Relaxed structures: P21/c Bi2O3(010) on Cmc21 Cs2S3(010)

3 cells of Bi2O3(010) on 2 of Cs2S3(010), with [101] along [100]; the film is strained by +2.9% and −1.6% in the plane and −0.6% along its normal. The learned potential PET-MAD placed the film on the substrate, for up to three pairs of terminations. DFT then relaxed up to 6 Å on each side of the interface, with the rest of the substrate held and the rest of the film rigid, and the same atoms of each slab alone.

The interface (60 Bi, 32 Cs, 90 O and 48 S atoms), relaxed in r2SCAN+rVV10:
230
Lattice="7.6703 0 0 0 15.9702 0 0 0 56" pbc="T T F"
Cs 7.667 0.148 7.33
Cs 7.667 8.133 7.33
Cs 3.835 5.561 7.52
Cs 3.835 13.546 7.52
S 2.157 2.639 8.249
S 2.157 10.625 8.249
S 5.506 2.642 8.262
S 5.506 10.627 8.262
S 3.83 1.474 8.673
S 3.83 9.459 8.673
S 7.662 5.481 9.602
S 7.662 13.466 9.602
S 1.686 6.635 10.04
S 5.971 6.634 10.046
S 1.686 14.62 10.04
S 5.971 14.619 10.046
Cs 0.005 1.77 10.825
Cs 0.005 9.755 10.825
Cs 3.834 3.892 11.156
Cs 3.834 11.877 11.156
Cs 3.835 7.94 12.648
Cs 3.835 15.926 12.648
Cs 0 5.717 13.021
Cs 0 13.702 13.021
S 1.674 2.646 13.736
S 5.996 2.646 13.736
S 1.674 10.631 13.736
S 5.996 10.631 13.736
S 0 1.493 14.186
S 0 9.478 14.186
S 3.835 5.485 15.107
S 3.835 13.47 15.107
S 2.161 6.638 15.558
S 5.509 6.638 15.558
S 2.161 14.623 15.558
S 5.509 14.623 15.558
Cs 3.835 1.725 16.273
Cs 3.835 9.71 16.273
Cs 0 3.948 16.645
Cs 0 11.933 16.645
Cs 0 7.94 18.124
Cs 0 15.926 18.124
Cs 3.835 5.717 18.497
Cs 3.835 13.702 18.497
S 2.161 2.646 19.212
S 5.509 2.646 19.212
S 2.161 10.631 19.212
S 5.509 10.631 19.212
S 3.835 1.493 19.662
S 3.835 9.478 19.662
S 0 5.485 20.584
S 0 13.47 20.584
S 1.674 6.638 21.034
S 5.996 6.638 21.034
S 1.674 14.623 21.034
S 5.996 14.623 21.034
Cs 0 1.725 21.749
Cs 0 9.71 21.749
Cs 3.835 3.948 22.122
Cs 3.835 11.933 22.122
Cs 3.752 8.03 23.321
Cs 3.955 15.804 23.965
Cs 7.375 5.743 24.076
Cs 0.027 13.909 24.059
S 1.786 2.555 24.568
S 6.083 2.558 24.628
S 1.823 10.715 24.626
S 6.095 10.762 24.671
S 0.108 1.421 25.066
S 0.118 9.633 25.149
S 4.032 5.386 25.761
S 2.286 6.464 26.07
S 2.207 15.4 26.858
Cs 4.227 9.069 27.033
S 3.761 14.033 27.174
S 5.617 14.972 27.156
S 5.335 5.782 27.346
Cs 4.27 2.288 27.506
Cs 0.484 3.722 27.452
Cs 0.586 12.314 27.475
Bi 0.491 0.278 29.267
O 2.827 3.934 29.36
Bi 3.027 6.03 29.508
O 5.421 9.316 29.6
O 0.686 14.232 29.612
Bi 5.389 11.46 29.758
O 2.252 0.886 30.346
O 0.203 2.892 30.631
O 7.317 11.582 30.616
Bi 4.553 15.867 30.552
Bi 7.074 5.453 30.697
O 4.796 6.25 30.687
Bi 2.018 10.67 30.837
O 2.764 8.303 30.919
O 5.27 13.473 30.958
O 6.794 0.179 31.055
O 4.733 2.011 31.111
Bi 2.402 2.877 31.189
O 1.693 5.673 31.26
Bi 5.033 8.293 31.429
O 7.225 7.394 31.535
O 4.196 10.995 31.477
Bi 7.643 13.56 31.502
O 2.048 12.616 31.743
Bi 6.632 2.229 32.2
O 6.491 4.538 32.492
Bi 1.588 7.578 32.541
O 3.929 15.293 32.523
O 1.314 9.882 32.622
Bi 4.109 13.04 32.7
O 1.371 1.885 33.432
Bi 4.058 4.979 33.541
O 3.863 7.157 33.485
O 6.384 12.493 33.5
Bi 1.517 15.713 33.544
Bi 6.608 10.309 33.564
O 2.118 4.771 34.619
O 4.665 10.091 34.627
O 7.216 15.417 34.591
Bi 4.941 0.266 34.694
Bi 7.465 5.543 34.686
Bi 2.349 10.889 34.7
O 4.187 2.879 34.807
O 6.744 8.203 34.807
O 1.63 13.526 34.807
O 2.675 0.126 35.281
O 5.232 5.45 35.281
O 0.118 10.773 35.281
Bi 1.953 2.783 35.418
Bi 4.51 8.106 35.418
Bi 7.066 13.429 35.418
O 7.316 3.571 35.481
O 2.203 8.894 35.481
O 4.76 14.218 35.481
Bi 5.339 3.345 36.558
Bi 0.225 8.668 36.558
Bi 2.782 13.992 36.558
O 5.515 1.13 36.66
O 0.402 6.454 36.66
O 2.959 11.777 36.66
O 2.961 3.792 37.43
O 5.517 9.116 37.43
O 0.404 14.439 37.43
Bi 0.228 0.683 37.533
Bi 2.785 6.007 37.533
Bi 5.342 11.33 37.533
O 2.2 0.905 38.614
O 4.757 6.229 38.614
O 7.313 11.552 38.614
Bi 4.515 0.121 38.674
Bi 7.072 5.444 38.674
Bi 1.958 10.768 38.674
O 0.121 2.788 38.81
O 2.678 8.112 38.81
O 5.234 13.435 38.81
O 6.743 0.218 39.284
O 1.63 5.541 39.284
O 4.186 10.864 39.284
Bi 2.357 2.888 39.419
Bi 4.913 8.211 39.419
Bi 7.47 13.535 39.419
O 4.663 2.103 39.483
O 7.22 7.426 39.483
O 2.107 12.749 39.483
Bi 6.642 2.327 40.564
Bi 1.529 7.651 40.564
Bi 4.085 12.974 40.564
O 6.457 4.538 40.666
O 1.344 9.861 40.666
O 3.9 15.184 40.666
O 1.348 1.878 41.434
O 3.905 7.201 41.434
O 6.461 12.524 41.434
Bi 4.084 4.987 41.536
Bi 6.641 10.311 41.536
Bi 1.528 15.634 41.536
O 2.106 4.764 42.613
O 4.662 10.087 42.613
O 7.219 15.41 42.613
Bi 4.912 0.228 42.678
Bi 7.469 5.551 42.678
Bi 2.355 10.875 42.678
O 4.187 2.879 42.815
O 6.744 8.203 42.815
O 1.63 13.526 42.815
O 2.675 0.126 43.289
O 5.232 5.45 43.289
O 0.118 10.773 43.289
Bi 1.953 2.783 43.425
Bi 4.51 8.106 43.425
Bi 7.066 13.429 43.425
O 7.316 3.571 43.488
O 2.203 8.894 43.488
O 4.76 14.218 43.488
Bi 5.369 3.332 44.54
Bi 0.256 8.655 44.54
Bi 2.813 13.978 44.54
O 5.568 1.16 44.618
O 0.455 6.483 44.618
O 3.012 11.806 44.618
Bi 0.157 0.719 45.609
O 2.923 3.753 45.553
Bi 2.714 6.042 45.609
O 5.48 9.076 45.553
Bi 5.27 11.365 45.609
O 0.366 14.4 45.553
O 2.193 1.014 46.605
O 4.75 6.337 46.605
O 7.306 11.661 46.605
Bi 4.351 0.091 46.786
Bi 6.908 5.414 46.786
Bi 1.795 10.738 46.786
O 0.052 2.714 46.851
O 2.609 8.038 46.851
O 5.166 13.361 46.851
O 6.646 0.149 47.273
O 1.533 5.472 47.273
O 4.089 10.795 47.273
Bi 2.327 2.985 47.421
Bi 4.883 8.308 47.421
Bi 7.44 13.632 47.421
O 4.605 2.115 47.569
O 7.161 7.439 47.569
O 2.048 12.762 47.569
Bi 6.465 2.397 48.557
O 6.384 4.479 48.613
Bi 1.352 7.72 48.557
O 1.271 9.802 48.613
Bi 3.908 13.044 48.557
O 3.827 15.125 48.613

The strained slab of P21/c Bi2O3(010) alone (60 Bi and 90 O atoms), relaxed in r2SCAN+rVV10:
150
Lattice="7.6703 0 0 0 15.9702 0 0 0 33.6" pbc="T T F"
Bi 0.4 0.651 7.316
O 3.022 3.885 7.257
Bi 2.957 5.974 7.316
O 5.578 9.208 7.258
Bi 5.513 11.297 7.317
O 0.465 14.531 7.257
O 2.26 0.918 8.303
O 4.816 6.241 8.303
O 7.373 11.565 8.303
Bi 4.536 0.058 8.437
Bi 7.093 5.381 8.437
Bi 1.979 10.704 8.437
O 0.215 2.86 8.584
O 2.772 8.183 8.584
O 5.328 13.507 8.584
O 6.809 0.317 9.021
O 1.696 5.641 9.021
O 4.252 10.964 9.022
Bi 2.507 2.95 9.08
Bi 5.063 8.274 9.081
Bi 7.62 13.597 9.081
O 4.678 2.024 9.235
O 7.235 7.347 9.236
O 2.121 12.67 9.236
Bi 6.703 2.318 10.252
O 6.491 4.596 10.285
Bi 1.589 7.641 10.253
O 1.377 9.919 10.285
Bi 4.146 12.965 10.252
O 3.934 15.243 10.285
O 1.299 1.858 11.238
O 3.856 7.182 11.238
O 6.412 12.505 11.238
Bi 4.055 5.018 11.305
Bi 6.612 10.342 11.305
Bi 1.498 15.665 11.305
Bi 4.917 0.255 12.446
O 2.109 4.777 12.36
Bi 7.473 5.578 12.446
O 4.666 10.1 12.36
Bi 2.36 10.902 12.446
O 7.223 15.424 12.36
O 4.187 2.889 12.56
O 6.744 8.213 12.56
O 1.63 13.536 12.56
O 2.675 0.136 13.034
O 5.232 5.46 13.034
O 0.118 10.783 13.034
Bi 1.953 2.792 13.171
O 7.317 3.581 13.234
Bi 4.51 8.116 13.171
O 2.203 8.904 13.234
Bi 7.066 13.439 13.171
O 4.76 14.228 13.234
Bi 5.339 3.355 14.311
Bi 0.226 8.678 14.311
Bi 2.782 14.001 14.311
O 5.516 1.14 14.413
O 0.402 6.464 14.413
O 2.959 11.787 14.413
O 2.961 3.802 15.183
O 5.518 9.126 15.183
O 0.404 14.449 15.183
Bi 0.229 0.693 15.286
Bi 2.785 6.017 15.286
Bi 5.342 11.34 15.286
Bi 4.515 0.131 16.427
O 2.2 0.915 16.367
Bi 7.072 5.454 16.427
O 4.757 6.239 16.367
Bi 1.959 10.777 16.427
O 7.314 11.562 16.367
O 0.121 2.798 16.563
O 2.678 8.122 16.563
O 5.235 13.445 16.563
O 6.743 0.228 17.037
O 1.63 5.551 17.037
O 4.187 10.874 17.037
O 4.663 2.112 17.236
Bi 2.357 2.898 17.172
O 7.22 7.436 17.236
Bi 4.913 8.221 17.172
O 2.107 12.759 17.236
Bi 7.47 13.545 17.172
Bi 6.642 2.337 18.317
Bi 1.529 7.661 18.317
Bi 4.086 12.984 18.317
O 6.457 4.548 18.419
O 1.344 9.871 18.419
O 3.901 15.194 18.419
O 1.348 1.887 19.187
O 3.905 7.211 19.187
O 6.462 12.534 19.187
Bi 4.085 4.997 19.289
Bi 6.641 10.321 19.289
Bi 1.528 15.644 19.289
Bi 4.912 0.238 20.431
O 2.106 4.773 20.366
Bi 7.469 5.561 20.431
O 4.663 10.097 20.366
Bi 2.356 10.885 20.431
O 7.219 15.42 20.366
O 4.187 2.889 20.568
O 6.744 8.213 20.568
O 1.63 13.536 20.568
O 2.675 0.136 21.042
O 5.232 5.46 21.042
O 0.118 10.783 21.042
Bi 1.953 2.792 21.178
O 7.317 3.581 21.241
Bi 4.51 8.116 21.178
O 2.203 8.904 21.241
Bi 7.066 13.439 21.178
O 4.76 14.228 21.241
Bi 5.37 3.342 22.293
Bi 0.256 8.665 22.293
Bi 2.813 13.988 22.293
O 5.569 1.17 22.371
O 0.455 6.493 22.371
O 3.012 11.816 22.371
O 2.923 3.763 23.306
O 5.48 9.086 23.306
O 0.366 14.41 23.306
Bi 0.157 0.729 23.363
Bi 2.714 6.052 23.363
Bi 5.271 11.375 23.363
O 2.193 1.024 24.358
O 4.75 6.347 24.358
O 7.306 11.671 24.358
Bi 4.351 0.101 24.539
Bi 6.908 5.424 24.539
Bi 1.795 10.747 24.539
O 0.052 2.724 24.604
O 2.609 8.048 24.604
O 5.166 13.371 24.604
O 6.646 0.159 25.026
O 1.533 5.482 25.026
O 4.09 10.805 25.026
Bi 2.327 2.995 25.174
Bi 4.884 8.318 25.174
Bi 7.44 13.641 25.174
O 4.605 2.125 25.322
O 7.161 7.449 25.322
O 2.048 12.772 25.322
Bi 6.465 2.407 26.31
Bi 1.352 7.73 26.31
Bi 3.909 13.054 26.31
O 6.384 4.489 26.366
O 1.271 9.812 26.366
O 3.827 15.135 26.366
